Relaxed structures: Pb3Sr on amorphous HfO2

The learned potential PET-MAD made the oxide and the electrode by melting and quenching. DFT then relaxed the atoms toward forces of 0.1 eV/Å.

A periodic stack of oxide and electrode (Hf42O84Pb25Sr8), relaxed in r2SCAN:
159
Lattice="10.5 0 0 0 10.5 0 0 0 26.2758" pbc="T T T"
O 9.248 3.27 0.181
Hf 4.309 5.957 0.151
Hf 5.824 0.355 0.398
O 7.384 9.432 0.842
O 1.597 2.416 0.912
Hf 7.336 7.289 1.012
O 0.569 7.961 1.122
O 5.948 5.939 1.535
O 9.391 0.96 1.6
O 3.794 4.518 1.619
O 1.005 4.916 1.552
O 2.268 10.174 1.645
O 3.528 7.097 1.671
O 4.969 9.692 1.782
Hf 0.24 9.866 1.972
O 6.438 1.35 2.13
O 8.932 6.645 2.232
Hf 2.326 3.487 2.522
Hf 0.383 6.498 2.558
Hf 3.458 8.903 2.77
O 6.93 7.927 2.924
Hf 7.246 9.913 2.951
Hf 4.684 5.676 3.098
O 9.24 9.086 3.077
O 3.338 1.964 3.441
Hf 9.505 2.123 3.353
O 1.537 7.946 3.536
O 0.473 0.561 3.624
Hf 5.334 1.961 3.704
O 0.711 3.276 3.72
O 5.677 4 3.71
O 8.403 3.626 4.122
O 2.935 4.928 4.052
O 4.544 7.499 4.067
O 5.637 0.012 4.234
O 8.261 0.834 4.201
Hf 8.492 7.396 4.277
O 10.061 5.931 4.381
O 2.854 9.873 4.593
Hf 1.838 1.252 5.035
O 6.935 6.336 5.144
O 7.651 9.141 5.105
O 10.249 2.002 5.538
Hf 6.822 4.193 5.499
Hf 10.022 4.157 5.533
O 10.083 8.354 5.517
Hf 1.635 8.466 5.526
O 6.112 2.181 5.624
Hf 9.5 10.371 5.617
O 2.81 2.704 6.015
Hf 5.061 7.236 5.963
Hf 6.481 0 6.096
Hf 2.923 4.67 6.074
O 4.983 5.127 6.214
O 3.01 7.067 6.176
O 1.034 10.336 6.281
O 8.421 4.341 6.648
O 1.04 4.85 6.584
O 5.435 8.988 6.798
O 8.227 0.276 7.03
Pb 1.19 8.566 9.045
Pb 4.135 5.931 9.292
Pb 0.82 5.224 9.416
Pb 7.798 1.885 9.482
Pb 2.152 1.484 10.077
Pb 4.008 8.935 10.245
Pb 6.529 4.529 10.722
Pb 5.13 1.234 11.04
Pb 9.053 6.323 11.237
Pb 7.883 9.71 11.157
Pb 9.985 2.971 11.413
Pb 3.173 4.124 11.573
Pb 0.443 10.014 11.662
Pb 1.984 7.218 11.955
Sr 5.769 7.312 12.717
Pb 6.608 0.711 13.772
Pb 5.92 4.005 13.794
Pb 9.951 5.183 14.035
Sr 2.65 1.28 14.185
Pb 9.393 2.044 14.399
Sr 9.708 8.68 14.523
Pb 2.731 4.902 14.68
Pb 2.913 8.072 15.076
Pb 7.316 5.935 15.739
Pb 5.88 8.901 15.734
Sr 6.577 2.362 16.688
Pb 0.751 0.908 17.226
Sr 0.162 4.992 17.236
Pb 3.113 2.983 17.278
Pb 1.223 8.326 17.783
Sr 4.364 6.163 18.064
Sr 8.233 8.539 18.158
Sr 4.088 10.108 18.578
O 6.034 1.644 19.112
O 8.825 0.059 19.557
O 0.497 5.167 19.707
Hf 4.77 3.052 19.825
O 6.287 9.262 19.826
O 8.232 7.035 20.028
Hf 1.704 3.641 20.225
O 3.53 4.746 20.153
O 5.432 6.814 20.2
Hf 0.176 0.259 20.309
Hf 7.091 0.49 20.41
O 3.305 2.122 20.723
O 0.303 2.266 20.716
O 2.17 10.208 20.859
Hf 9.801 6.259 20.962
O 5.939 4.195 21.058
O 10.423 8.678 21.134
Hf 6.828 7.88 21.255
O 7.837 1.845 21.721
O 9.159 4.467 21.665
Hf 4.561 5.779 21.66
O 5.463 0.752 21.875
Hf 1.853 8.388 21.859
O 2.796 6.616 22.029
Hf 3.532 0.642 22.167
O 7.576 9.709 22.154
Hf 7.423 3.703 22.277
O 1.563 3.807 22.269
O 10.272 0.539 22.378
O 0.439 6.508 22.65
O 8.507 7.275 22.585
O 3.622 9.183 22.651
Hf 10.406 2.592 22.825
O 5.542 7.288 22.797
Hf 9.49 9.174 23.089
O 3.98 4.568 23.22
Hf 7.021 0.861 23.569
Hf 1.977 5.375 23.595
O 1.073 8.979 23.551
O 6.041 2.728 23.681
O 7.567 4.989 23.792
O 3.084 1.512 23.883
O 8.586 2.573 23.917
O 10.465 4.35 24.1
Hf 9.306 6.167 24.224
Hf 4.573 8.418 24.346
O 8.636 10.46 24.417
Hf 4.261 3.106 24.636
O 5.699 10.143 24.628
O 0.589 1.976 24.843
O 3.145 6.912 24.85
O 9.652 8.055 24.834
O 2.614 4.201 25.293
O 0.77 6.139 25.319
O 2.971 9.426 25.41
Hf 7.471 3.86 25.455
Hf 1.197 8.162 25.494
Hf 9.354 1.238 25.835
O 7.216 1.65 25.771
O 5.491 4.293 25.767
O 5.635 7.428 25.781
Hf 2.276 0.784 25.953
Hf 0.657 3.953 26.049
O 8.242 5.799 25.991
O 0.398 10.239 26.133
O 4.193 1.579 26.21

A periodic stack of oxide and electrode (Hf42O84Pb25Sr8), relaxed in r2SCAN:
159
Lattice="10.5 0 0 0 10.5 0 0 0 25.4997" pbc="T T T"
O 0.669 0.793 0.127
Hf 7.313 0.113 0.231
Hf 5.25 3.061 0.236
O 6.638 8.718 0.166
O 9.238 7.868 0.267
O 4.464 1.077 0.369
O 7.022 2.06 0.737
Hf 2.46 7.244 0.833
O 0.958 5.627 0.955
O 3.739 8.903 1.061
O 8.909 10.393 1.406
O 3.86 3.086 1.735
O 9.549 3.285 1.807
O 6.876 6.676 1.8
Hf 5.461 8.211 1.816
O 6.018 4.145 1.896
O 4.064 6.437 1.865
Hf 10.491 1.264 1.971
O 2.271 0.547 2.059
O 6.066 10.216 2.118
O 1.364 8.169 2.202
Hf 9.809 8.4 2.16
Hf 4.189 1.112 2.441
Hf 7.562 3.058 2.683
Hf 0.093 4.81 2.681
O 9.4 6.39 2.674
Hf 4.252 4.755 2.902
O 0.08 10.171 3.17
O 2.161 4.853 3.289
O 8.177 8.538 3.323
O 8.687 1.493 3.496
O 6.08 1.79 3.626
O 0.652 2.393 3.69
Hf 7.469 6.565 3.811
O 5.77 8.002 3.842
Hf 1.9 9.454 3.822
Hf 7.426 10.398 3.787
O 8.128 4.529 3.955
O 3.866 10.254 3.968
O 3.587 2.446 4.235
O 5.517 5.309 4.367
O 0.419 7.801 4.374
O 3.007 7.926 4.817
Hf 1.951 3.376 4.966
O 0.281 4.902 4.963
Hf 10.086 1.272 5.261
O 8.829 10.146 5.306
Hf 1.663 6.5 5.369
O 6.22 10.277 5.362
Hf 4.857 1.341 5.462
Hf 4.761 8.727 5.519
O 8.538 6.89 5.582
O 0.985 10.07 5.564
O 3.028 4.955 5.839
Hf 9.851 8.532 5.973
O 8.881 2.666 6.059
Hf 8.921 4.654 6.151
O 1.203 2.17 6.282
Hf 5.106 5.016 6.415
O 5.328 7.148 6.542
O 5.209 2.899 6.594
O 3.985 10.429 6.563
O 7.076 4.869 6.838
O 0.851 7.321 6.896
Sr 1.98 0.412 7.859
Sr 7.243 2.409 8.14
Sr 7.105 7.102 8.354
Pb 9.27 9.978 8.601
Pb 9.554 4.523 9.2
Sr 0.824 7.244 9.296
Pb 4.267 5.474 9.483
Pb 1.9 3.666 9.708
Pb 3.868 8.665 10.031
Pb 6.8 10.103 10.524
Pb 6.842 4.92 11.046
Pb 2.868 0.919 11.333
Pb 10.434 10.078 11.47
Pb 5.731 2.198 11.937
Pb 8.247 7.819 11.944
Pb 1.933 7.615 12.345
Sr 9.454 2.937 12.438
Pb 2.376 4.409 12.817
Sr 5.028 8.982 13.375
Pb 9.926 6.132 14.02
Pb 6.442 5.737 14.088
Pb 1.949 1.377 14.317
Pb 7.074 1.129 14.85
Pb 4.608 3.036 15.145
Pb 1.776 8.805 15.079
Pb 7.683 8.521 15.257
Pb 3.16 5.984 15.375
Pb 8.069 3.933 15.865
Pb 0.912 3.954 15.878
Pb 4.217 10.463 16.277
Pb 10.082 7.256 16.824
Sr 10.488 0.528 17.015
Sr 5.881 6.446 17.675
O 9.009 2.055 18.471
O 1.521 1.899 18.747
O 6.724 9.958 18.708
Hf 8.512 4.4 18.891
O 5.288 2.135 19.007
Hf 3.39 1.362 19.08
Hf 7.254 1.295 19.278
O 4.633 7.656 19.361
O 4.909 4.992 19.5
O 7.624 6.084 19.491
O 0.145 10.334 19.54
O 2.087 5.463 19.761
O 10.204 4.036 19.886
Hf 10.465 1.884 20.003
O 7.266 3.36 19.974
Hf 5.395 9.385 20.03
O 3.593 10.202 19.998
O 9.888 7.134 20.274
Hf 3.693 6.279 20.476
Hf 5.314 3.458 20.651
Hf 0.229 8.9 20.83
O 8.686 1.126 20.875
Hf 0.537 5.605 20.931
O 6.19 0.648 20.997
O 3.533 2.362 20.957
O 1.861 7.621 21.204
Hf 7.936 6.959 21.326
O 6.293 8.393 21.58
O 8.969 8.783 21.838
O 0.829 2.089 21.859
O 3.958 4.615 21.866
O 9.039 5.343 21.981
O 6.461 5.561 22.247
Hf 7.466 1.116 22.488
O 6.404 2.858 22.52
O 1.424 4.76 22.545
O 4.129 7.17 22.451
Hf 2.593 3.022 22.639
O 0.734 9.606 22.742
Hf 7.855 4.254 23.187
Hf 2.298 7.986 23.194
O 8.858 2.507 23.286
O 0.314 7.026 23.363
Hf 4.78 5.436 23.543
Hf 5.644 8.587 23.533
O 7.781 7.588 23.598
Hf 0.151 1.481 23.743
O 2.378 1.307 23.787
Hf 9.62 8.632 23.814
O 3.76 9.348 23.819
O 6.384 10.498 23.82
O 8.917 0.104 24.128
O 3.95 3.667 24.265
O 0.72 3.27 24.431
Hf 0.548 5.232 24.453
O 2.644 6.315 24.478
O 6.426 4.619 24.735
O 8.971 5.226 24.724
O 5.443 6.936 24.752
O 1.584 8.71 25.075
Hf 2.686 0.016 25.32
Hf 7.511 6.593 25.378

A periodic stack of oxide and electrode (Hf42O84Pb25Sr8), relaxed in r2SCAN:
159
Lattice="10.5 0 0 0 10.5 0 0 0 26.0827" pbc="T T T"
O 6.411 0.931 0.082
O 1.195 0.612 0.151
Hf 8.363 7.038 0.246
Hf 1.207 4.399 0.506
O 7.787 3.062 0.7
Hf 6.112 9.612 0.941
O 9.94 6.151 1.239
O 4.682 2.743 1.302
O 4.14 0.07 1.435
O 10.343 3.089 1.377
O 7.343 5.684 1.384
O 2.026 6.21 1.352
O 2.169 8.907 1.451
Hf 10.35 0.858 1.568
O 4.575 6.393 1.757
O 7.514 8.175 1.792
O 9.969 9.277 1.821
Hf 6.54 1.982 1.851
O 2.452 3.875 2.109
O 7.449 0.159 2.219
Hf 8.722 4.306 2.155
Hf 0.692 7.648 2.16
O 1.617 0.933 2.649
O 5.323 8.735 2.792
Hf 6.313 6.799 2.852
Hf 3.479 9.392 2.946
Hf 3.448 2.277 3.025
O 8.046 2.679 3.245
Hf 3.213 5.529 3.152
O 5.379 1.556 3.532
Hf 8.438 9.386 3.454
O 2.377 7.684 3.589
O 9.797 0.529 3.711
O 9.916 4.87 3.716
O 4.402 3.975 3.832
O 7.262 5.124 3.763
O 10.191 7.686 3.969
O 3.409 0.337 4.34
O 7.605 7.712 4.306
O 4.941 6.394 4.465
O 2.05 2.673 4.569
Hf 1.163 0.78 4.658
O 1.917 5.491 4.699
O 7.496 0.159 4.944
Hf 8.775 6.077 4.961
Hf 8.485 1.992 5.108
Hf 5.892 4.401 5.226
Hf 5.436 0.692 5.365
Hf 0.662 4.006 5.507
Hf 1.381 7.426 5.452
O 1.335 9.506 5.632
O 10.438 1.983 5.714
O 6.559 2.546 5.72
O 8.986 4.026 5.914
O 5.165 9.22 6.019
O 6.984 5.932 6.28
O 10.37 6.241 6.257
Hf 5.059 7.283 6.356
O 3.093 7.453 6.548
O 4.106 1.544 6.656
O 4.579 4.654 6.676
O 1.701 3.825 7.172
Hf 3.509 3.25 7.558
Sr 3.077 9.807 7.59
Sr 8.475 5.069 8.172
Pb 8.892 1.123 8.377
Pb 0.192 9.218 9.381
Pb 6.225 0.003 9.567
Pb 5.376 7.519 9.726
Pb 4.475 4.556 10.124
Pb 3.699 1.521 10.344
Pb 0.662 2.14 10.26
Pb 7.104 2.799 10.465
Pb 2.397 7.526 11.098
Pb 8.703 7.987 11.256
Pb 0.049 5.155 11.592
Pb 9.354 0.493 12.213
Sr 6.774 5.527 12.578
Sr 5.536 9.568 12.785
Pb 2.956 4.253 12.912
Pb 6.796 2.23 13.738
Pb 1.728 9.156 13.836
Pb 3.813 6.902 14.283
Pb 3.59 1.367 14.377
Pb 9.467 7.244 14.494
Pb 9.98 4.057 14.695
Pb 0.458 1.243 15.119
Pb 6.562 7.653 15.531
Pb 8.033 10.492 15.544
Pb 7.077 4.468 15.832
Pb 1.424 7.11 16.202
Sr 3.679 4.322 16.621
Pb 5.825 1.673 16.702
Sr 3.825 9.492 16.975
Sr 8.804 6.101 18.263
Sr 9.035 1.942 18.501
O 4.042 0.108 19.163
O 4.281 3.968 19.19
Hf 4.753 2.025 19.53
O 0.589 6.085 19.474
O 9.163 4.105 19.826
O 0.731 2.38 19.92
O 6.674 2.337 20.04
O 6.705 5.697 19.973
O 0.454 9.77 19.968
O 4.896 7.518 20.172
O 8.856 7.667 20.19
Hf 0.73 4.344 20.443
Hf 0.426 7.874 20.44
Hf 4.515 5.486 20.609
O 8.856 0.972 20.803
Hf 4.181 9.415 20.757
O 6.359 9.568 20.923
Hf 7.511 4.079 20.953
Hf 7.014 7.61 20.989
O 2.455 8.112 20.998
Hf 0.376 0.827 21.166
O 2.641 4.718 21.207
O 4.837 1.123 21.522
Hf 7.066 0.946 21.662
O 5.551 4.39 21.878
O 0.3 4.767 22.323
O 8.118 5.496 22.32
O 5.77 6.805 22.492
O 0.3 7.637 22.478
O 1.402 2.01 22.668
O 7.443 2.792 22.653
Hf 3.279 1.135 22.915
O 7.697 8.329 22.906
O 4.277 9.164 22.934
O 10.09 0.104 23.053
Hf 2.24 8.301 23.057
O 2.961 6.389 23.299
O 3.644 3.148 23.381
Hf 2.181 4.582 23.367
O 7.278 0.391 23.624
Hf 6.44 5.134 23.634
Hf 9.746 6.117 23.552
Hf 5.808 8.246 23.927
O 2.017 10.235 23.949
Hf 8.82 9.537 24.162
O 9.491 2.831 24.427
Hf 0.416 1.494 24.477
Hf 7.678 2.14 24.824
O 5.996 3.496 24.797
O 0.656 5.339 24.771
O 8.1 5.726 24.797
O 3.934 1.019 24.894
O 5.441 6.445 24.911
O 9.675 7.819 24.903
O 2.363 8.038 25.144
O 1.773 2.942 25.252
Hf 4.15 2.948 25.423
O 3.235 4.824 25.525
O 7.234 8.727 25.452
O 9.222 0.555 25.612
O 4.692 8.713 25.763
Hf 2.853 9.942 25.848
Hf 3.667 6.723 26.002

A periodic stack of oxide and electrode (Hf42O84Pb25Sr8), relaxed in r2SCAN:
159
Lattice="10.5 0 0 0 10.5 0 0 0 25.7547" pbc="T T T"
Hf 5.77 4.939 0.149
O 4.939 0.931 0.215
Hf 3.418 2.456 0.43
Hf 3.624 7.619 0.356
Hf 7.547 7.676 0.533
O 1.498 1.775 0.718
O 7.424 0.3 0.988
O 9.389 6.578 1.01
O 9.259 3.412 1.077
O 5.672 8.286 1.198
O 1.824 6.93 1.284
O 3.377 9.366 1.516
O 0.827 9.886 1.49
Hf 7.39 2.359 1.578
O 5.519 3.388 1.648
O 6.999 5.84 1.62
O 4.363 6.054 1.584
Hf 9.348 10.006 1.842
Hf 5.322 10.238 1.832
O 2.985 3.816 2.028
Hf 9.053 5.102 2.273
O 3.628 1.32 2.371
O 8.061 8.533 2.476
Hf 2.175 0.032 2.839
Hf 2.467 5.732 2.764
O 9.031 1.136 2.894
O 0.426 4.685 2.988
O 6.161 1.41 3.064
O 7.899 3.591 3.087
Hf 5.863 6.188 3.325
Hf 4.38 3.028 3.432
O 5.096 9.684 3.763
O 8.146 6.052 3.883
O 10.159 9.369 3.851
O 3.92 6.655 3.999
O 1.202 1.489 4.142
O 5.73 4.462 4.305
O 1.417 6.749 4.32
Hf 8.234 8.132 4.446
Hf 0.864 3.498 4.508
O 2.817 4.254 4.508
O 2.546 9.522 4.548
O 6.282 7.599 4.737
Hf 9.641 0.691 4.815
Hf 5.955 0.63 5.023
O 4.289 1.812 5.023
O 9.547 2.75 5.142
Hf 7.69 3.787 5.072
O 7.879 10.093 5.136
Hf 4.306 8.401 5.255
Hf 0.997 8.384 5.465
O 6.962 2.176 5.786
O 9.573 7.509 5.812
Hf 2.683 6.025 5.944
O 0.735 4.63 6.164
O 0.314 10.323 6.331
O 8.134 5.08 6.526
O 4.94 9.953 6.462
Sr 2.751 0.923 6.607
O 4.362 6.832 6.666
Hf 9.889 5.909 7.013
O 1.271 6.986 7.148
Sr 6.154 5.805 7.879
Sr 9.936 0.134 8.659
Sr 5.742 9.73 8.84
Pb 6.749 2.61 8.92
Pb 8.72 7.601 9.402
Pb 3.877 3.961 9.477
Sr 1.555 6.903 9.694
Pb 9.179 4.397 10.094
Pb 1.227 2.727 10.258
Pb 2.812 9.949 10.573
Pb 4.433 7.139 11.345
Pb 7.906 1.261 11.413
Pb 4.594 1.79 11.588
Pb 7.054 8.726 12.072
Sr 6.655 4.627 12.291
Pb 9.574 6.901 12.663
Sr 0.158 10.493 12.868
Pb 2.164 6.205 13.422
Pb 3.38 9.27 13.909
Pb 0.704 3.149 14.226
Pb 8.202 2.14 14.68
Pb 5.842 7.141 14.657
Pb 3.647 3.823 15.345
Pb 7.779 9.644 15.292
Pb 5.192 1.04 15.365
Pb 9.474 5.505 15.655
Pb 0.286 8.401 15.67
Pb 6.621 4.366 15.972
Pb 1.829 0.821 16.123
Pb 2.94 6.781 16.377
Pb 1.081 3.707 17.366
Sr 6.323 8.265 18.139
O 9.145 1.788 18.232
O 0.228 9.246 18.651
Hf 0.059 0.649 18.985
O 5.833 2.359 19.498
Hf 7.771 2.392 19.57
O 7.994 4.305 19.605
O 4.104 8.487 19.589
O 1.931 6.441 19.741
O 5.987 6.378 19.763
Hf 0.233 7.633 19.83
O 8.55 7.893 19.922
O 6.419 9.953 19.921
O 3.588 4.522 20.098
Hf 4.056 6.581 20.184
O 3.461 1.171 20.316
O 8.979 0.431 20.369
Hf 1.561 4.545 20.6
Hf 7.844 5.977 20.652
O 0.888 1.141 20.812
O 10.003 5.901 20.8
Hf 4.547 10.031 20.762
Hf 4.575 2.906 20.89
Hf 7.752 9.32 21.24
O 0.816 8.459 21.42
O 7.863 2.304 21.63
O 0.081 3.508 21.592
Hf 9.769 1.56 22.033
O 2.735 3.233 22.107
O 7.215 7.452 22.07
O 3.999 6.982 22.151
O 3.006 9.664 22.217
Hf 2.424 1.16 22.25
O 1.71 5.587 22.343
O 4.602 1.309 22.399
O 5.509 3.939 22.373
O 5.791 9.474 22.38
O 8.072 4.973 22.486
O 8.814 10.252 22.806
Hf 10.031 5.114 22.86
Hf 2.016 7.839 22.876
Hf 7.151 3.226 23.316
O 0.702 1.067 23.463
O 10.422 7.081 23.452
Hf 5.78 7.538 23.502
O 9.299 2.893 23.741
Hf 3.17 4.749 23.736
Hf 4.956 0.156 24.029
O 6.77 1.246 24.006
O 2.995 0.883 24.431
O 4.249 8.694 24.467
O 4.646 6.099 24.6
O 2.31 6.477 24.606
O 1.48 8.755 24.701
O 6.801 8.989 24.684
Hf 8.168 10.454 24.669
O 7.004 6.411 24.842
O 2.006 3.599 24.871
O 4.466 3.636 24.929
O 10.402 5.013 24.895
Hf 1.214 0.148 25.251
Hf 0.029 3.006 25.373
O 7.12 3.535 25.39
Hf 0.355 6.998 25.4
O 9.757 0.878 25.64
O 9.202 8.845 25.729

A periodic stack of oxide and electrode (Hf42O84Pb25Sr8), relaxed in r2SCAN:
159
Lattice="10.5 0 0 0 10.5 0 0 0 26.1457" pbc="T T T"
Hf 7.067 6.85 0.048
Hf 5.54 3.942 0.181
Hf 4.439 10.403 0.185
Hf 0.964 1.307 0.3
Hf 10.379 8.573 0.659
O 9.543 2.135 0.75
O 7.834 5.151 0.819
Hf 7.649 1.172 0.962
O 5.502 1.861 1.155
O 0.015 4.524 1.212
O 1.198 10.023 1.275
O 8.995 9.96 1.419
O 1.417 7.578 1.631
O 2.305 5.236 1.811
O 3.918 9.427 1.925
O 6.562 10.126 1.965
O 5.571 4.483 2.133
O 6.852 7.215 2.053
O 1.193 2.212 2.193
O 9.553 7.451 2.2
O 7.717 2.709 2.445
Hf 9.774 3.065 2.688
Hf 0.675 5.911 2.749
Hf 8.071 8.747 2.793
Hf 2.178 8.998 2.884
Hf 7.312 5.363 2.99
Hf 5.446 2.693 3.142
O 3.895 1.206 3.22
O 9.257 4.915 3.316
Hf 5.191 10.108 3.492
O 1.382 0.072 3.91
Hf 2.239 2.191 3.894
O 1.034 4.037 4.133
O 1.248 7.475 4.238
O 6.289 1.221 4.285
O 9.399 1.892 4.305
O 6.611 8.916 4.324
O 3.908 3.358 4.405
O 9.166 9.407 4.419
O 6.559 3.968 4.51
O 3.764 8.942 4.493
O 7.719 6.513 4.66
Hf 10.39 0.374 5.209
O 4.698 6.112 5.28
Hf 7.599 2.397 5.529
O 1.294 1.926 5.711
Hf 4.732 4.274 6.043
Hf 7.73 9.092 6.004
Hf 4.419 7.837 6.074
O 9.008 3.782 6.207
Hf 0.8 7.717 6.175
Hf 0.897 3.889 6.286
Hf 8.56 5.795 6.267
O 8.198 0.519 6.384
O 0.205 5.797 6.458
O 9.136 7.76 6.621
O 0.603 9.665 6.635
O 6.019 2.673 6.72
O 2.789 4.352 6.736
O 5.856 9.11 6.84
O 2.649 7.672 7.027
Sr 6.151 0.771 8.345
Pb 6.295 5.855 8.335
Sr 1.59 10.331 8.752
Sr 2.843 5.72 9.009
Pb 0.647 3.097 9.384
Pb 3.771 2.49 10.031
Pb 9.2 0.874 10.216
Pb 9.878 7.887 10.345
Pb 7.282 3.726 10.385
Pb 6.764 7.842 10.697
Pb 9.889 4.892 11.4
Pb 3.582 9.674 11.518
Pb 6.757 0.36 12.249
Pb 0.455 9.961 12.301
Pb 4.615 6.473 12.473
Pb 5.127 3.348 12.696
Sr 1.655 2.606 12.862
Sr 1.216 6.896 13.717
Pb 8.197 8.553 14.122
Pb 4.186 0.197 14.347
Pb 9.155 3.515 14.26
Pb 10.219 0.686 15.278
Pb 7.015 1.081 15.408
Pb 4.687 7.525 15.399
Pb 3.552 4.554 15.506
Pb 2.514 1.691 16.315
Sr 7.104 5.252 16.348
Pb 2.2 8.86 16.3
Pb 0.56 4.647 16.469
Pb 9.896 7.734 16.63
Pb 6.9 8.86 16.979
Sr 3.233 6.416 18.642
O 7.018 5.497 18.788
Hf 2.717 0.116 18.988
O 0.763 10.251 19.267
Sr 10.145 1.928 19.485
O 0.895 6.607 19.586
O 2.419 1.897 19.798
Hf 7.16 7.323 19.772
O 7.52 2.018 19.871
O 5.152 7.292 20.013
O 4.554 0.077 20.083
O 9.257 4.236 20.056
O 2.758 8.753 20.052
O 5.16 3.228 20.23
Hf 7.258 4.061 20.219
O 9.071 8.28 20.247
Hf 0.666 8.481 20.172
Hf 0.433 5.015 20.692
O 2.647 5.04 20.798
O 6.74 9.228 20.793
Hf 5.946 1.323 20.886
Hf 3.283 3.082 21.104
Hf 4.546 8.773 21.129
O 7.249 5.946 21.37
O 0.861 3.193 21.608
Hf 8.665 9.758 21.607
O 9.756 0.947 21.82
O 0.446 9.062 22.078
O 7.101 3.471 22.219
O 4.545 1.879 22.272
O 0.462 6.079 22.419
O 7.11 0.55 22.546
O 2.897 7.952 22.733
Hf 2.623 5.819 22.795
O 4.643 6.106 22.834
O 5.115 9.098 23.048
O 2.95 3.817 23.097
O 2.208 1.021 23.175
Hf 0.292 1.983 23.16
Hf 6.492 5.333 23.157
O 8.522 8.678 23.198
Hf 1.693 9.517 23.716
Hf 7.114 2.174 23.92
O 9.114 2.778 24.006
Hf 9.738 6.951 23.993
O 6.541 7.3 24.081
Hf 6.813 9.447 24.095
Hf 3.685 2.221 24.192
O 5.614 3.63 24.185
O 8.199 5.447 24.347
Hf 4.408 7.557 24.444
O 0.351 0.358 24.727
O 5.272 0.96 24.685
O 2.764 6.164 24.797
O 0.599 8.197 24.823
O 0.111 5.547 25.113
O 3.254 9.179 25.092
O 7.687 0.445 25.19
O 0.991 3.042 25.213
Hf 9.261 4.051 25.707
O 5.331 5.905 25.725
O 8.748 7.818 25.671
O 7.338 2.939 25.838
O 5.718 8.798 25.766
O 2.927 1.158 25.899
O 3.613 3.625 25.857
Hf 1.915 4.785 26.099

A periodic stack of oxide and electrode (Hf42O84Pb25Sr8), relaxed in r2SCAN:
159
Lattice="10.5 0 0 0 10.5 0 0 0 26.2352" pbc="T T T"
O 6.847 0.958 0.127
O 9.694 0.368 0.176
O 6.132 5.051 0.175
O 4.033 3.637 0.26
O 1.46 6.171 0.272
Hf 2.973 1.883 0.368
Hf 6.264 2.92 0.799
O 8.221 3.573 0.909
O 4.172 8.729 0.985
Hf 5.403 10.361 1.04
Hf 5.68 7.018 1.053
O 9.766 5.524 1.214
O 3.805 6.255 1.219
O 1.558 8.637 1.218
O 6.916 8.975 1.159
O 9.553 8.345 1.376
O 4.726 1.743 1.743
Hf 10.325 3.647 1.668
O 2.296 0.501 1.789
O 1.993 3.102 1.849
Hf 0.104 10.135 1.792
O 7.48 6.257 1.909
Hf 0.475 6.938 2.046
Hf 3.546 4.542 2.231
O 5.535 4.213 2.368
O 10.39 1.69 2.526
Hf 7.943 8.208 2.79
O 6.997 2.17 2.85
O 8.803 10.209 2.852
O 5.73 7.596 3.024
Hf 3.106 9.248 2.989
O 5.171 10.188 3.036
O 0.855 4.975 3.108
O 2.013 7.433 3.335
Hf 7.181 4.57 3.45
Hf 1.937 1.705 3.552
O 9.034 3.651 3.759
O 9.59 7.282 3.769
O 1.092 10.013 3.775
Hf 8.65 1.422 3.873
O 3.567 3.016 3.882
Hf 5.261 1.569 3.973
O 3.815 5.517 3.951
O 3.373 0.529 4.378
O 7.179 6.144 4.647
O 7.484 8.788 4.63
O 3.738 8.468 4.771
O 0.767 2.447 4.954
O 6.045 3.789 4.95
Hf 0.319 4.344 4.961
Hf 5.649 7.736 5.089
O 6.954 1.112 5.17
Hf 2.618 6.842 5.182
O 9.325 0.441 5.538
Hf 4.132 4.229 5.536
Hf 8.713 7.03 5.666
O 2.094 4.879 5.79
Hf 0.475 9.691 5.751
O 1.154 7.787 6.119
O 4.472 2.168 6.16
O 9.641 5.372 6.167
O 4.473 6.32 6.192
O 5.437 9.621 6.231
Hf 7.578 9.892 6.407
O 1.905 0.06 6.675
Hf 3.862 0.317 6.728
O 7.032 7.679 6.723
O 9.363 8.698 6.701
Sr 6.879 2.851 7.25
Sr 0.164 7.396 8.638
Sr 5.612 7.461 8.606
Pb 7.329 0.072 9.258
Pb 4.326 1.538 9.534
Pb 8.297 4.945 9.719
Pb 2.961 9.267 9.702
Pb 10.488 0.158 9.942
Pb 5.307 4.52 10.089
Pb 0.505 3.366 10.403
Pb 2.495 5.684 10.674
Pb 5.412 10.016 11.65
Pb 8.586 8.96 11.774
Pb 10.01 6.129 11.917
Sr 7.831 2.333 11.999
Pb 3.533 3.074 12.387
Sr 5.789 6.545 12.848
Sr 1.845 10.215 12.845
Pb 0.421 3.159 14.145
Pb 2.637 6.964 14.273
Pb 9.445 0.442 14.524
Pb 8.71 5.048 14.617
Pb 10.274 7.992 15.02
Pb 5.984 3.835 15.114
Pb 4.423 9.573 15.112
Pb 3.023 4.116 15.514
Pb 7.243 8.392 15.6
Pb 7.073 1.144 16.188
Pb 4.686 6.769 16.681
Pb 2.083 8.946 16.986
Pb 10.364 2.063 17.051
Sr 0.533 5.551 17.296
Sr 9.244 9.55 18.581
O 10.008 6.495 19.347
O 6.874 4.947 19.428
O 2.486 1.137 19.486
O 7.444 8.21 19.822
Hf 1.031 2.369 19.936
Hf 8.048 6.365 20.082
O 1.52 4.296 20.197
O 5.276 10.308 20.195
O 9.793 2.005 20.697
Hf 3.863 1.006 20.84
O 4.339 3.065 20.776
Hf 5.951 4.272 21.044
Hf 0.728 6.057 20.99
Hf 6.603 9.357 21.275
O 8.746 10.081 21.263
O 2.778 6.24 21.47
O 9.319 5.81 21.636
O 6.859 5.977 21.804
O 2.764 9.836 21.782
O 2.093 2.147 21.932
O 7.425 3.248 21.862
O 0.752 7.916 21.998
Hf 8.567 1.477 22.146
Hf 2.831 4.084 22.122
O 6.658 0.67 22.311
O 5.078 8.209 22.38
Hf 2.953 7.951 22.568
O 4.729 4.721 22.724
O 0.922 4.825 22.703
O 7.849 8.252 22.776
Hf 9.776 9.039 22.791
Hf 8.481 4.689 23.023
O 4.241 1.151 23.061
O 0.224 0.385 23.201
Hf 2.408 0.441 23.471
O 9.349 2.889 23.525
Hf 6.37 7.343 23.762
O 8.343 0.588 24.193
Hf 5.932 0.896 24.24
O 2.827 4.005 24.249
O 6.988 5.321 24.191
O 2.207 6.726 24.171
O 2.721 9.126 24.355
O 9.549 5.426 24.635
Hf 1.095 5.091 24.723
O 9.684 8.668 24.693
O 6.286 9.413 24.717
Hf 4.846 4.6 24.767
Hf 10.145 1.585 24.868
O 5.977 2.877 24.872
O 4.727 6.82 25.068
O 1.664 1.31 25.171
O 7.428 7.361 25.646
O 4.28 0.678 25.659
Hf 8.172 9.462 25.686
O 0.29 3.339 25.946
Hf 2.794 7.637 25.947
Hf 8.157 5.531 26.185
